Relaxed structures: Pm-3m LaPd3(111) on Pnma SrCaGe(100)

3 cells of LaPd3(111) on 2 of SrCaGe(100), with [11-2] along [010]; the film is strained by +2.7% and −3.9% in the plane and +0.8% along its normal. The learned potential PET-MAD placed the film on the substrate, for up to three pairs of terminations. DFT then relaxed up to 6 Å on each side of the interface, with the rest of the substrate held and the rest of the film rigid, and the same atoms of each slab alone.

The strained slab of Pm-3m LaPd3(111) alone (15 La and 45 Pd atoms), relaxed in r2SCAN+rVV10:
60
Lattice="-9.8453 0 0 -4.9227 -9.1155 0 0 0 24" pbc="T T F"
La -8.903 -7.819 6.968
La -3.98 -4.78 6.968
La -8.903 -1.742 6.968
Pd -13.861 -7.816 7.268
Pd -11.358 -6.257 7.259
Pd -6.44 -6.326 7.257
Pd -8.938 -4.777 7.268
Pd -11.363 -3.287 7.257
Pd -6.435 -3.218 7.259
Pd -4.015 -1.739 7.268
Pd -6.44 -0.249 7.257
Pd -1.513 -0.179 7.259
La -12.177 -7.807 9.588
Pd -7.248 -7.806 9.572
Pd -9.688 -6.336 9.573
Pd -4.771 -6.248 9.576
Pd -12.171 -4.768 9.572
La -7.254 -4.768 9.588
Pd -4.766 -3.298 9.573
Pd -9.694 -3.209 9.576
Pd -7.248 -1.729 9.572
La -2.332 -1.73 9.588
Pd -9.688 -0.259 9.573
Pd -4.771 -0.171 9.576
Pd -10.512 -7.813 12.002
La -5.589 -7.813 12.002
Pd -12.973 -6.294 12.002
Pd -8.05 -6.294 12.002
La -10.512 -4.774 12.002
Pd -5.589 -4.774 12.002
Pd -8.05 -3.255 12.002
Pd -3.128 -3.255 12.002
Pd -10.512 -1.736 12.002
La -5.589 -1.736 12.002
Pd -8.051 -0.217 12.002
Pd -3.128 -0.217 12.002
Pd -13.773 -7.811 14.439
La -8.86 -7.812 14.413
Pd -11.346 -6.334 14.435
Pd -6.423 -6.249 14.435
Pd -8.85 -4.772 14.439
La -3.937 -4.773 14.413
Pd -6.423 -3.295 14.435
Pd -11.346 -3.211 14.435
La -8.86 -1.734 14.413
Pd -3.928 -1.734 14.439
Pd -1.501 -0.257 14.435
Pd -6.423 -0.172 14.435
Pd -7.187 -7.809 16.753
Pd -9.668 -6.264 16.751
Pd -4.743 -6.316 16.752
Pd -12.11 -4.771 16.753
Pd -9.666 -3.277 16.752
Pd -4.745 -3.226 16.751
Pd -7.187 -1.732 16.753
Pd -9.668 -0.187 16.751
Pd -4.743 -0.238 16.752
La -12.128 -7.803 17.024
La -7.205 -4.765 17.024
La -2.283 -1.726 17.024
